Relaxed point defects in La4As2O4S5 (P1)

Each is one defect in a periodic cell, named by the atoms that it adds and removes. Nearby atoms may have rearranged, and its site needn't be the most stable one. Unless it was free, the lattice is the bulk crystal's, which may come from another functional.

S in place of one As atom (As7La16O16S21, charge +1), loosely relaxed in r2SCAN:
60
Lattice="-1.6694 -6.3587 -9.1568 6.4084 1.9158 -9.2059 8.6785 -8.3199 -0.3265" pbc="T T T"
La 4.832 -4.524 -18.336
S 11.113 -10.551 -17.191
S 7.189 -6.737 -16.958
As 12.259 -10.407 -15.288
As 6.98 -5.426 -15.192
As 7.963 -10.196 -15.118
S 4.234 -4.293 -14.964
S 11.044 -10.407 -13.401
S 6.904 -6.537 -13.267
S 6.573 -2.186 -13.263
S 6.73 -10.439 -13.249
S 10.985 -6.596 -13.217
S 2.652 -6.58 -13.091
La 9.052 -12.623 -11.906
La 13.144 -8.47 -11.932
La 8.895 -8.47 -11.769
La 8.768 -4.331 -11.784
La 4.738 -8.451 -11.728
La 4.561 -4.35 -11.73
O 9.032 -10.551 -10.666
O 11.067 -8.458 -10.692
O 7.032 -12.633 -10.587
O 4.853 -10.524 -10.569
O 8.873 -6.391 -10.553
O 13.079 -6.419 -10.642
O 6.708 -4.348 -10.574
O 10.894 -4.348 -10.628
O 4.578 -2.255 -10.556
O 8.728 -2.247 -10.604
O 2.668 -8.439 -10.487
O 6.854 -8.449 -10.5
O 4.691 -6.386 -10.497
O 2.519 -4.324 -10.463
O 6.571 -0.156 -10.476
O 0.487 -6.359 -10.372
La 6.97 -10.578 -9.413
La 10.97 -6.423 -9.429
La 6.663 -2.291 -9.359
La 2.59 -6.397 -9.272
La 6.775 -6.378 -9.344
La 2.512 -2.256 -9.247
S 9.363 -8.676 -7.884
S 4.44 -4.207 -7.893
S 8.569 -4.217 -7.894
S 4.85 -8.6 -7.793
S 4.847 -0.578 -7.678
S 0.312 -4.199 -7.627
As 8.792 -7.341 -6.204
As 4.075 0.619 -5.982
As 4.461 -7.553 -5.934
S 2.673 -6.257 -5.922
S 10.612 -5.907 -5.936
As 5.437 -3.892 -5.913
S 6.167 -6.079 -5.821
S 1.238 -3.82 -5.816
S 8.822 -8.389 -4.221
S 4.229 -3.978 -4.034
La 6.576 -6.253 -2.595
La 2.213 -2.047 -2.519
La 4.392 -4.188 -0.221

S in place of one As atom (As7La16O16S21, charge +2, atomic moments summing to 0.6 μB), loosely relaxed in r2SCAN:
60
Lattice="-1.6694 -6.3587 -9.1568 6.4084 1.9158 -9.2059 8.6785 -8.3199 -0.3265" pbc="T T T"
S 11.124 -10.585 -17.178
S 7.102 -6.766 -16.967
As 12.255 -10.441 -15.282
As 7.004 -5.495 -15.168
As 7.955 -10.239 -15.129
S 4.327 -4.317 -14.984
S 11.051 -10.481 -13.406
S 6.716 -10.444 -13.256
S 6.881 -6.578 -13.254
S 11 -6.547 -13.258
S 6.679 -2.225 -13.308
S 2.663 -6.591 -13.101
La 9.058 -12.655 -11.893
La 13.143 -8.477 -11.945
La 8.902 -8.49 -11.787
La 8.817 -4.366 -11.802
La 4.74 -8.476 -11.719
La 4.545 -4.378 -11.724
O 9.032 -10.575 -10.666
O 11.07 -8.466 -10.734
O 13.084 -6.441 -10.654
O 7.032 -12.65 -10.583
O 8.89 -6.412 -10.577
O 10.903 -4.358 -10.611
O 6.721 -4.347 -10.634
O 4.572 -2.263 -10.567
O 8.742 -2.271 -10.615
O 4.858 -10.537 -10.543
O 6.869 -8.469 -10.508
O 4.706 -6.4 -10.495
O 6.571 -0.17 -10.486
O 2.694 -8.458 -10.444
O 2.524 -4.347 -10.441
O 0.503 -6.36 -10.309
La 6.979 -10.588 -9.43
La 10.987 -6.454 -9.438
La 6.796 -6.381 -9.37
La 6.659 -2.313 -9.37
La 2.541 -2.264 -9.269
La 2.646 -6.426 -9.245
La 6.484 1.8 -9.192
S 9.381 -8.691 -7.932
S 4.469 -4.211 -7.891
S 8.569 -4.229 -7.913
S 4.865 -8.501 -7.758
S 4.796 -0.571 -7.71
S 0.462 -4.154 -7.495
As 8.745 -7.43 -6.211
S 2.652 -6.3 -5.974
As 4.124 0.649 -5.985
As 4.534 -7.416 -5.924
S 10.541 -5.972 -5.937
As 5.402 -3.806 -5.894
S 6.236 -5.954 -5.769
S 0.608 -3.108 -5.788
S 8.852 -8.485 -4.233
S 4.183 -3.976 -4.028
La 6.575 -6.258 -2.586
La 2.258 -2.054 -2.468
La 4.39 -4.217 -0.199

La in place of one O atom (As8La17O15S20, charge +1), loosely relaxed in r2SCAN:
60
Lattice="-1.6694 -6.3587 -9.1568 6.4084 1.9158 -9.2059 8.6785 -8.3199 -0.3265" pbc="T T T"
S 7.473 -6.587 -16.989
As 11.53 -10.221 -15.273
As 6.671 -5.423 -15.246
As 8.025 -10.298 -14.98
S 4.117 -3.763 -14.789
S 11.063 -6.474 -13.273
S 6.898 -6.428 -13.267
S 6.702 -10.457 -13.201
S 10.655 -10.369 -13.214
S 6.594 -2.046 -13.147
S 2.638 -6.348 -12.956
La 12.993 -8.712 -12.497
La 8.933 -12.681 -12.076
La 8.708 -4.192 -11.917
La 4.824 -8.433 -11.832
La 4.61 -4.328 -11.753
La 9.022 -8.301 -11.692
O 11.377 -8.347 -10.863
O 9.014 -10.575 -10.842
O 8.666 -2.03 -10.657
O 7.103 -12.591 -10.582
O 4.875 -10.528 -10.562
O 2.745 -8.419 -10.611
O 6.875 -8.373 -10.611
O 8.732 -6.185 -10.594
O 6.691 -4.258 -10.597
O 10.712 -4.158 -10.6
O 4.482 -2.274 -10.555
O 4.741 -6.379 -10.515
O 2.485 -4.45 -10.534
O 0.638 -6.483 -10.449
O 5.886 -0.029 -9.942
La 7.058 -10.484 -9.505
La 2.315 -2.538 -9.476
La 2.746 -10.378 -9.428
La 6.668 -2.245 -9.414
La 2.72 -6.443 -9.277
La 6.694 -6.367 -9.333
La -1.136 -6.346 -9.055
S 12.966 -5.611 -9.092
La 12.646 -8.324 -9.02
La 10.234 -5.802 -8.961
S 9.545 -8.56 -8.484
S 5.106 -8.824 -7.852
S 4.485 -4.108 -7.867
S 8.466 -3.944 -7.758
S 0.263 -4.042 -7.711
S 6.042 -0.661 -6.676
As 4.587 -7.484 -6.134
S 6.509 -6.231 -6.005
As 5.694 -4.04 -5.957
As 9.109 -8.148 -5.938
S 10.417 -6.306 -5.896
As 4.461 0.727 -5.859
S 2.187 -5.915 -5.838
As 1.435 -3.798 -5.831
S 4.428 -4.081 -4.075
S 8.493 -8.435 -3.54
La 2.332 -1.982 -2.728
La 6.523 -6.208 -2.546

La in place of one O atom (As8La17O15S20, charge +3), loosely relaxed in r2SCAN:
60
Lattice="-1.6694 -6.3587 -9.1568 6.4084 1.9158 -9.2059 8.6785 -8.3199 -0.3265" pbc="T T T"
S 7.523 -6.637 -16.984
As 6.704 -5.441 -15.265
As 8.014 -10.231 -15.088
As 11.632 -10.18 -15.146
As 2.883 -5.589 -15.026
S 4.207 -3.752 -14.726
S 6.736 -10.472 -13.278
S 6.876 -6.399 -13.259
S 11.085 -6.601 -13.182
S 10.759 -10.37 -13.08
S 6.585 -2.085 -13.085
S 2.585 -6.3 -12.976
La 13.04 -8.72 -12.454
La 8.963 -12.674 -12.116
La 8.666 -4.229 -11.918
La 4.773 -8.417 -11.835
La 8.857 -8.367 -11.841
La 4.557 -4.273 -11.705
O 7.082 -12.686 -10.751
O 8.926 -10.5 -10.753
O 10.716 -4.266 -10.672
O 4.834 -10.593 -10.636
O 2.74 -8.442 -10.576
O 6.822 -8.434 -10.571
O 8.645 -6.322 -10.609
O 6.665 -4.256 -10.556
O 8.705 -2.111 -10.627
O 11.18 -8.227 -10.542
O 0.595 -6.457 -10.512
O 4.694 -6.358 -10.52
O 2.456 -4.394 -10.495
O 4.466 -2.128 -10.462
O 6.053 0.062 -10.112
La 10.909 -10.789 -9.751
La 6.94 -10.589 -9.537
La 2.753 -10.473 -9.43
La 6.741 -2.258 -9.392
La 2.69 -6.426 -9.288
La 6.624 -6.363 -9.325
La 10.354 -6.075 -9.216
S 13.042 -5.596 -9.08
La 12.857 -8.384 -9.037
La -1.061 -6.319 -8.975
S 8.526 -4.137 -7.863
S 4.423 -3.961 -7.868
S 5.132 -8.839 -7.841
S 0.23 -4.007 -7.672
S 10.044 -8.847 -7.639
S 6.164 -0.634 -6.623
As 8.846 -7.576 -6.266
As 4.357 -7.703 -6.07
S 6.135 -6.21 -5.961
S 10.594 -5.986 -6.041
As 5.571 -3.992 -5.943
S 2.227 -5.884 -5.844
As 1.415 -3.779 -5.786
S 8.756 -8.466 -4.208
S 4.342 -3.986 -4.051
La 2.358 -2.04 -2.676
La 6.486 -6.227 -2.615

La in place of one O atom (As8La17O15S20, charge +5), loosely relaxed in r2SCAN:
60
Lattice="-1.6694 -6.3587 -9.1568 6.4084 1.9158 -9.2059 8.6785 -8.3199 -0.3265" pbc="T T T"
S 11.095 -10.638 -17.233
S 7.438 -6.8 -17.096
As 8.065 -10.37 -15.278
As 12.069 -10.187 -15.252
As 6.647 -5.673 -15.32
As 2.974 -5.55 -14.984
S 4.5 -3.877 -14.782
S 6.808 -10.409 -13.426
S 10.845 -10.402 -13.339
S 11.068 -6.537 -13.178
S 6.942 -6.431 -13.231
S 6.477 -1.958 -13.02
S 2.524 -6.034 -12.909
La 8.881 -12.66 -12.157
La 12.998 -8.555 -12.094
La 8.772 -8.369 -11.961
La 4.74 -8.278 -11.984
La 8.759 -4.319 -11.976
La 4.532 -4.181 -11.627
O 4.794 -10.466 -10.881
O 6.8 -12.739 -10.764
O 8.815 -10.52 -10.837
O 10.94 -4.356 -10.758
O 8.79 -2.132 -10.795
O 2.699 -8.359 -10.719
O 6.807 -8.39 -10.683
O 8.8 -6.391 -10.593
O 6.765 -4.258 -10.609
O 0.42 -6.451 -10.494
O 4.665 -6.283 -10.528
O 2.317 -4.334 -10.447
O 4.456 -2.134 -10.373
O 11.294 -8.299 -10.217
O 5.665 0.261 -9.79
La 10.643 -10.797 -9.661
La 6.724 -10.543 -9.636
La 6.973 -2.305 -9.487
La 2.615 -6.454 -9.351
La 6.676 -6.365 -9.391
La 10.643 -6.143 -9.346
La -1.294 -6.145 -9.003
La 4.265 -0.8 -8.32
S 8.588 -4.273 -8.044
S 8.65 -12.145 -7.904
S 5.044 -8.764 -7.936
S 4.445 -3.882 -7.921
S 10.707 -9.341 -6.698
As 8.985 -7.988 -6.351
S 6.089 -0.949 -6.164
As 4.453 -7.607 -6.122
S 6.303 -6.233 -6.131
S 10.492 -6.186 -6.132
As 5.667 -3.971 -6.053
S 2.011 -6.024 -5.943
As 1.298 -3.881 -5.759
S 8.597 -8.356 -4.163
S 4.366 -4.029 -4.225
La 6.463 -6.057 -3.016
La 2.422 -1.962 -2.866
La 4.491 -4.115 -0.396

La in place of one O atom (As8La17O15S20, charge +2, atomic moments summing to 0.5 μB), loosely relaxed in r2SCAN:
60
Lattice="-1.6694 -6.3587 -9.1568 6.4084 1.9158 -9.2059 8.6785 -8.3199 -0.3265" pbc="T T T"
S 7.5 -6.599 -16.948
As 11.517 -10.24 -15.27
As 6.69 -5.404 -15.236
As 8.035 -10.282 -14.999
S 4.102 -3.78 -14.817
S 11.087 -6.486 -13.27
S 6.898 -6.42 -13.267
S 6.72 -10.443 -13.216
S 10.696 -10.393 -13.19
S 6.585 -2.091 -13.105
S 2.578 -6.349 -12.979
La 12.985 -8.727 -12.496
La 8.959 -12.696 -12.062
La 8.706 -4.205 -11.911
La 4.817 -8.427 -11.834
La 4.595 -4.328 -11.755
La 8.995 -8.321 -11.743
O 9.013 -10.564 -10.826
O 11.341 -8.329 -10.824
O 7.114 -12.636 -10.624
O 4.878 -10.541 -10.572
O 2.756 -8.431 -10.584
O 6.879 -8.386 -10.608
O 8.736 -6.226 -10.596
O 6.687 -4.268 -10.587
O 10.72 -4.17 -10.61
O 8.686 -2.061 -10.621
O 4.731 -6.381 -10.523
O 2.488 -4.453 -10.517
O 4.484 -2.252 -10.539
O 0.622 -6.495 -10.43
O 5.94 -0.006 -10
La 7.052 -10.509 -9.515
La 2.313 -2.536 -9.453
La 2.764 -10.399 -9.401
La 6.674 -2.258 -9.412
La 2.725 -6.445 -9.259
La 6.683 -6.365 -9.343
La 12.709 -8.328 -9.053
S 12.992 -5.602 -9.094
La -1.11 -6.351 -8.981
La 10.28 -5.848 -9.018
S 9.592 -8.629 -8.33
S 4.475 -4.082 -7.86
S 5.144 -8.8 -7.849
S 8.492 -3.967 -7.775
S 0.266 -4.027 -7.693
S 6.063 -0.677 -6.674
As 8.823 -7.92 -6.051
As 4.575 -7.499 -6.127
S 6.451 -6.158 -5.99
S 10.362 -6.203 -5.97
As 5.655 -3.965 -5.946
As 4.47 0.702 -5.884
S 2.2 -5.901 -5.822
As 1.405 -3.797 -5.794
S 4.411 -4.049 -4.059
S 8.59 -8.481 -3.751
La 2.352 -2.028 -2.667
La 6.523 -6.209 -2.547

La in place of one O atom (As8La17O15S20, charge +4, atomic moments summing to 0.5 μB), loosely relaxed in r2SCAN:
60
Lattice="-1.6694 -6.3587 -9.1568 6.4084 1.9158 -9.2059 8.6785 -8.3199 -0.3265" pbc="T T T"
S 7.447 -6.61 -17.019
As 11.23 -10.607 -15.294
As 6.69 -5.462 -15.245
As 8.009 -10.095 -15.132
S 4.169 -3.874 -14.838
S 6.825 -10.49 -13.312
S 6.913 -6.437 -13.262
S 11.092 -6.591 -13.169
S 10.969 -10.352 -13.096
S 6.497 -2.07 -13.101
S 2.585 -6.274 -12.878
La 13.134 -8.583 -12.307
La 8.995 -12.628 -12.125
La 4.787 -8.412 -11.862
La 8.652 -4.222 -11.926
La 8.893 -8.366 -11.85
La 4.565 -4.232 -11.686
O 7.1 -12.662 -10.77
O 8.97 -10.488 -10.762
O 4.84 -10.573 -10.664
O 10.702 -4.241 -10.691
O 2.742 -8.441 -10.595
O 6.837 -8.433 -10.605
O 8.648 -6.319 -10.631
O 8.678 -2.087 -10.636
O 11.245 -8.234 -10.539
O 0.595 -6.447 -10.529
O 4.699 -6.358 -10.529
O 2.454 -4.373 -10.474
O 6.668 -4.248 -10.547
O 4.485 -2.119 -10.409
O 5.958 0.125 -10.054
La 6.949 -10.557 -9.559
La 2.746 -10.452 -9.452
La 2.25 -2.474 -9.368
La 6.729 -2.26 -9.366
La 2.694 -6.435 -9.298
La 6.619 -6.376 -9.337
La 10.339 -6.048 -9.237
S 13.024 -5.512 -9.059
La -1.066 -6.247 -9.011
La 12.828 -8.337 -8.934
S 4.42 -4.06 -7.868
S 8.524 -4.133 -7.864
S 5.106 -8.901 -7.823
S 9.99 -8.796 -7.653
S 0.169 -3.96 -7.64
S 6.078 -0.85 -6.507
As 8.872 -7.55 -6.21
As 4.387 -7.71 -6.066
S 10.873 -5.729 -6.135
S 6.186 -6.269 -5.976
As 5.597 -4.044 -5.968
S 2.163 -5.902 -5.847
As 1.368 -3.785 -5.773
As 4.549 0.6 -5.791
S 8.798 -8.475 -4.184
S 4.361 -4.015 -4.08
La 2.379 -2.046 -2.695
La 6.466 -6.193 -2.637

La in place of one S atom (As8La17O16S19, charge +1), loosely relaxed in r2SCAN:
60
Lattice="-1.6694 -6.3587 -9.1568 6.4084 1.9158 -9.2059 8.6785 -8.3199 -0.3265" pbc="T T T"
S 11.207 -10.545 -17.158
S 7.24 -6.616 -16.891
As 11.383 -9.123 -15.283
As 8.152 -10.324 -15.152
As 6.563 -5.476 -15.104
La 3.668 -3.901 -14.938
S 11.053 -10.469 -13.375
S 11.078 -6.553 -13.354
S 6.888 -10.562 -13.302
S 5.918 -2.495 -13.268
S 6.883 -6.557 -13.207
S 2.96 -6.224 -13.113
La 9.167 -12.591 -11.967
La 13.144 -8.524 -12.006
La 8.987 -8.492 -11.846
La 4.797 -8.432 -11.699
La 8.798 -4.367 -11.746
La 4.667 -4.36 -11.343
O 7.068 -12.63 -10.779
O 13.106 -6.42 -10.755
O 9.096 -10.567 -10.66
O 11.126 -8.463 -10.68
O 10.93 -4.358 -10.667
O 4.877 -10.545 -10.634
O 6.933 -8.464 -10.608
O 8.953 -6.426 -10.584
O 8.788 -2.243 -10.604
O 6.669 -0.208 -10.604
O 0.63 -6.388 -10.471
O 2.727 -8.46 -10.433
O 6.803 -4.355 -10.387
O 4.595 -2.187 -10.355
O 4.758 -6.443 -10.323
O 2.538 -4.311 -10.301
La 6.993 -10.602 -9.492
La 11.039 -6.408 -9.471
La 2.831 -10.595 -9.357
La 6.933 -6.499 -9.261
La 6.773 -2.196 -9.287
La 2.625 -6.459 -9.17
La 2.504 -2.201 -9.202
S 9.249 -8.698 -7.967
S 5.175 -8.672 -7.874
S 8.709 -4.258 -7.916
S 4.293 -4.151 -7.775
S -0.31 -4.418 -7.521
S 5.309 0.007 -7.481
As 8.908 -7.391 -6.194
As 4.461 -7.456 -6.14
S 10.865 -6.12 -6.073
As 3.673 -0.402 -5.962
S 6.265 -6.044 -5.911
As 5.455 -3.876 -5.912
S 1.962 -5.967 -5.743
As 0.907 -3.958 -5.734
S 8.999 -8.577 -4.304
S 4.261 -4.043 -4.02
La 6.574 -6.251 -2.73
La 2.385 -2.065 -2.533
La 0.176 -0.066 -0.278

La in place of one S atom (As8La17O16S19, charge +3), loosely relaxed in r2SCAN:
60
Lattice="-1.6694 -6.3587 -9.1568 6.4084 1.9158 -9.2059 8.6785 -8.3199 -0.3265" pbc="T T T"
S 11.076 -10.433 -17.022
S 7.164 -6.571 -16.911
As 8.227 -10.774 -15.151
As 10.315 -9.239 -15.196
As 6.559 -5.457 -15.092
La 3.81 -3.754 -14.961
S 11.04 -10.455 -13.398
S 7.039 -10.327 -13.319
S 11.017 -6.557 -13.328
S 5.877 -2.404 -13.279
S 6.926 -6.5 -13.194
S 3.216 -6.242 -13.208
La 13.126 -8.466 -11.952
La 9.161 -12.543 -11.903
La 8.976 -8.434 -11.754
La 8.824 -4.385 -11.755
La 4.85 -8.409 -11.724
La 4.708 -4.342 -11.314
O 7.069 -12.605 -10.761
O 4.902 -10.53 -10.664
O 13.121 -6.379 -10.732
O 10.959 -4.34 -10.689
O 8.773 -2.218 -10.665
O 9.105 -10.549 -10.611
O 6.929 -8.427 -10.556
O 11.127 -8.444 -10.642
O 6.668 -0.193 -10.595
O 2.721 -8.422 -10.524
O 0.639 -6.374 -10.507
O 8.946 -6.391 -10.519
O 6.826 -4.324 -10.369
O 4.588 -2.17 -10.37
O 4.772 -6.423 -10.336
O 2.549 -4.287 -10.299
La 6.964 -10.554 -9.478
La 11.068 -6.381 -9.455
La 6.78 -2.178 -9.285
La 2.659 -6.476 -9.194
La 6.922 -6.461 -9.218
La 2.517 -2.184 -9.176
S 9.085 -8.767 -7.924
S 5.001 -8.693 -7.861
S 8.848 -4.115 -7.926
S 4.425 -4.148 -7.787
S 5.035 0.09 -7.601
S -0.45 -4.404 -7.485
As 9.039 -7.415 -6.166
S 11.322 -6.867 -6.157
As 4.471 -7.437 -6.107
As 5.654 -3.971 -5.952
S 6.403 -6.182 -5.94
As 3.754 -0.543 -5.869
S 1.943 -5.929 -5.778
As 0.869 -3.944 -5.763
S 8.887 -8.575 -4.281
S 4.374 -4.032 -4.114
La 6.596 -6.24 -2.746
La 2.357 -2.062 -2.564
La 4.478 -4.185 -0.311
La 0.225 -0.067 -0.304

La in place of one S atom (As8La17O16S19, charge +5), loosely relaxed in r2SCAN:
60
Lattice="-1.6694 -6.3587 -9.1568 6.4084 1.9158 -9.2059 8.6785 -8.3199 -0.3265" pbc="T T T"
S 11.365 -10.082 -17.007
S 6.913 -6.715 -16.862
La 13.177 -11.169 -15.293
As 8.363 -10.393 -15.258
As 11.887 -8.404 -15.217
As 6.339 -5.548 -15.102
As 2.795 -5.431 -14.92
S 11.164 -10.036 -13.617
S 11.125 -6.719 -13.635
S 7.143 -10.563 -13.45
S 6.623 -6.544 -13.167
S 6.53 -2.247 -13.151
S 2.623 -6.531 -13.056
La 9.116 -12.711 -11.926
La 8.972 -8.52 -11.848
La 13.152 -8.543 -11.823
La 4.715 -8.486 -11.709
La 8.722 -4.411 -11.726
La 4.617 -4.499 -11.375
O 9.103 -10.615 -10.752
O 7.064 -12.696 -10.727
O 4.872 -10.596 -10.714
O 11.079 -8.501 -10.658
O 13.094 -6.45 -10.668
O 10.928 -4.443 -10.706
O 6.881 -8.499 -10.645
O 8.906 -6.474 -10.609
O 2.652 -8.515 -10.45
O 8.711 -2.342 -10.547
O 0.52 -6.467 -10.409
O 6.739 -4.448 -10.378
O 4.56 -2.313 -10.381
O 6.593 -0.272 -10.425
O 4.692 -6.525 -10.263
O 2.51 -4.413 -10.335
La 7.002 -10.606 -9.595
La 11 -6.489 -9.451
La 6.917 -6.556 -9.292
La 2.519 -6.531 -9.17
La 2.448 -2.292 -9.189
La 6.689 -2.342 -9.226
S 9.079 -8.83 -7.954
S 8.863 -4.359 -7.933
S 4.867 -8.739 -7.675
S 4.351 -4.279 -7.716
S 0.125 -4.273 -7.634
S 4.524 -0.225 -7.596
As 8.889 -7.576 -6.161
As 4.632 -7.032 -6.08
S 10.972 -6.403 -6.114
S 6.586 -5.918 -5.868
As 5.499 -3.839 -5.87
S 1.924 -6.338 -5.78
As 1.484 -4.114 -5.809
S 8.844 -8.639 -4.237
S 4.221 -4.201 -4.067
La 6.601 -6.326 -2.688
La 2.236 -2.171 -2.493
La 4.445 -4.313 -0.3
La 0.147 -0.153 -0.13

La in place of one S atom (As8La17O16S19, charge -1), loosely relaxed in r2SCAN:
60
Lattice="-1.6694 -6.3587 -9.1568 6.4084 1.9158 -9.2059 8.6785 -8.3199 -0.3265" pbc="T T T"
S 7.131 -6.576 -17.498
S 11.379 -10.798 -17.167
As 11.465 -9.365 -15.325
As 8.102 -10.246 -15.114
As 6.944 -5.813 -15.028
La 4.133 -4.024 -14.924
S 11.21 -10.655 -13.407
S 6.784 -10.458 -13.287
S 10.975 -6.644 -13.336
S 2.919 -6.211 -13.171
S 6.083 -2.403 -13.223
S 6.646 -6.31 -12.668
La 9.145 -12.554 -12.024
La 13.103 -8.518 -12.024
La 8.884 -8.418 -11.77
La 4.802 -8.404 -11.68
La 8.747 -4.38 -11.738
La 4.68 -4.357 -11.312
O 7.054 -12.623 -10.789
O 9.058 -10.536 -10.683
O 11.081 -8.449 -10.67
O 13.087 -6.43 -10.736
O 10.918 -4.365 -10.655
O 8.788 -2.267 -10.729
O 6.599 -0.162 -10.734
O 4.872 -10.576 -10.614
O 2.763 -8.442 -10.568
O 0.603 -6.304 -10.612
O 6.916 -8.508 -10.473
O 8.949 -6.417 -10.465
O 2.503 -4.275 -10.332
O 6.781 -4.298 -10.258
O 4.563 -2.144 -10.345
O 4.683 -6.415 -10.199
La 6.983 -10.649 -9.456
La 2.783 -10.539 -9.405
La 11.042 -6.398 -9.427
La 6.792 -2.127 -9.328
La 6.878 -6.482 -9.233
La 2.54 -6.428 -9.187
La 2.458 -2.196 -9.22
S 5.149 -8.795 -7.868
S 9.249 -8.659 -7.937
S 8.68 -4.157 -7.883
S 4.169 -4.121 -7.743
S -0.09 -4.398 -7.554
S 5.627 -0.105 -7.348
As 4.266 -7.646 -6.162
As 8.835 -7.287 -6.226
S 10.771 -6.022 -6.058
As 3.742 -0.204 -6.116
S 6.072 -6.161 -5.939
As 5.445 -3.954 -5.947
S 2.016 -6.031 -5.678
As 1.076 -3.923 -5.715
S 8.895 -8.45 -4.322
S 4.307 -3.985 -4.024
La 6.551 -6.256 -2.705
La 2.368 -2.041 -2.557
La 0.211 -0.09 -0.301

La in place of one S atom (As8La17O16S19, charge +2, atomic moments summing to 0.5 μB), loosely relaxed in r2SCAN:
60
Lattice="-1.6694 -6.3587 -9.1568 6.4084 1.9158 -9.2059 8.6785 -8.3199 -0.3265" pbc="T T T"
S 11.159 -10.475 -17.108
S 7.116 -6.61 -16.898
As 8.298 -10.463 -15.19
As 11.271 -9.03 -15.247
As 6.514 -5.486 -15.082
La 3.799 -3.7 -14.934
S 7.007 -10.547 -13.361
S 11.052 -10.483 -13.374
S 11.076 -6.535 -13.373
S 6.877 -6.55 -13.191
S 3.06 -6.178 -13.18
S 5.995 -2.436 -13.227
La 9.165 -12.584 -11.959
La 13.145 -8.505 -12
La 8.986 -8.482 -11.854
La 4.799 -8.43 -11.697
La 8.803 -4.38 -11.741
La 4.679 -4.361 -11.33
O 7.07 -12.63 -10.782
O 13.112 -6.402 -10.766
O 9.097 -10.566 -10.664
O 11.122 -8.453 -10.707
O 10.942 -4.353 -10.677
O 4.88 -10.537 -10.647
O 6.929 -8.463 -10.613
O 8.947 -6.427 -10.578
O 8.767 -2.249 -10.588
O 6.654 -0.211 -10.561
O 0.62 -6.392 -10.472
O 2.714 -8.452 -10.449
O 6.805 -4.354 -10.369
O 4.604 -2.192 -10.363
O 4.752 -6.445 -10.319
O 2.542 -4.319 -10.293
La 6.99 -10.589 -9.502
La 11.063 -6.414 -9.469
La 2.817 -10.593 -9.374
La 6.942 -6.501 -9.262
La 6.755 -2.212 -9.268
La 2.624 -6.466 -9.172
La 2.505 -2.186 -9.226
S 9.193 -8.786 -7.962
S 8.788 -4.272 -7.916
S 5.125 -8.682 -7.85
S 4.321 -4.117 -7.754
S 4.886 0.176 -7.564
S -0.384 -4.402 -7.479
As 8.943 -7.466 -6.19
As 4.51 -7.384 -6.133
S 11.05 -6.482 -6.107
S 6.36 -6.033 -5.925
As 5.523 -3.876 -5.913
S 1.927 -6.003 -5.773
As 0.937 -3.965 -5.754
As 3.59 -0.444 -5.844
S 8.957 -8.637 -4.299
S 4.277 -4.03 -4.055
La 6.578 -6.245 -2.738
La 2.35 -2.092 -2.503
La 0.182 -0.063 -0.276

As in place of one O atom (As9La16O15S20, charge +1), loosely relaxed in r2SCAN:
60
Lattice="-1.6694 -6.3587 -9.1568 6.4084 1.9158 -9.2059 8.6785 -8.3199 -0.3265" pbc="T T T"
S 10.985 -10.509 -17.176
S 7.526 -6.657 -16.985
As 12.051 -10.138 -15.251
As 6.837 -5.361 -15.309
As 8.053 -10.269 -15.181
S 4.26 -3.891 -14.887
S 6.78 -10.461 -13.344
S 10.85 -10.341 -13.349
S 6.885 -6.418 -13.338
S 11.155 -6.626 -13.192
S 6.556 -2.106 -13.198
S 2.58 -6.391 -12.93
La 9.032 -12.661 -11.953
La 13.186 -8.589 -11.99
La 4.743 -8.368 -11.818
La 8.921 -8.384 -11.829
La 4.582 -4.347 -11.791
La 8.738 -4.298 -11.839
O 8.961 -10.537 -10.765
O 6.826 -12.805 -10.658
O 4.848 -10.513 -10.744
O 10.978 -4.394 -10.677
O 4.58 -2.304 -10.718
O 6.845 -8.435 -10.628
O 11.08 -8.299 -10.649
O 8.795 -6.338 -10.577
O 6.718 -4.319 -10.589
O 8.759 -2.251 -10.636
O 2.723 -8.422 -10.533
O 4.718 -6.369 -10.503
O 2.498 -4.289 -10.492
O 6.66 -0.105 -10.53
O 0.537 -6.344 -10.364
La 11.072 -10.581 -9.656
La 6.913 -10.583 -9.527
La 2.789 -10.509 -9.44
La 6.736 -6.424 -9.352
La 6.652 -2.261 -9.44
La 2.668 -6.358 -9.304
La 10.669 -6.274 -9.243
La -1.302 -6.454 -8.998
As 12.905 -8.297 -8.912
S 5.06 -8.788 -7.885
S 9.079 -8.614 -7.928
S 8.59 -4.248 -7.942
S 4.395 -4.02 -7.925
S 0.244 -4.098 -7.774
S 5.906 -0.467 -6.969
As 8.667 -7.334 -6.144
As 4.256 -7.793 -6.049
S 5.984 -6.213 -6.015
S 10.623 -6.045 -5.989
As 5.52 -3.984 -6.004
S 2.306 -5.865 -5.856
As 1.365 -3.774 -5.857
As 4.299 0.777 -5.913
S 8.787 -8.448 -4.208
S 4.336 -3.953 -4.079
La 6.495 -6.099 -2.822
La 2.262 -2.046 -2.546
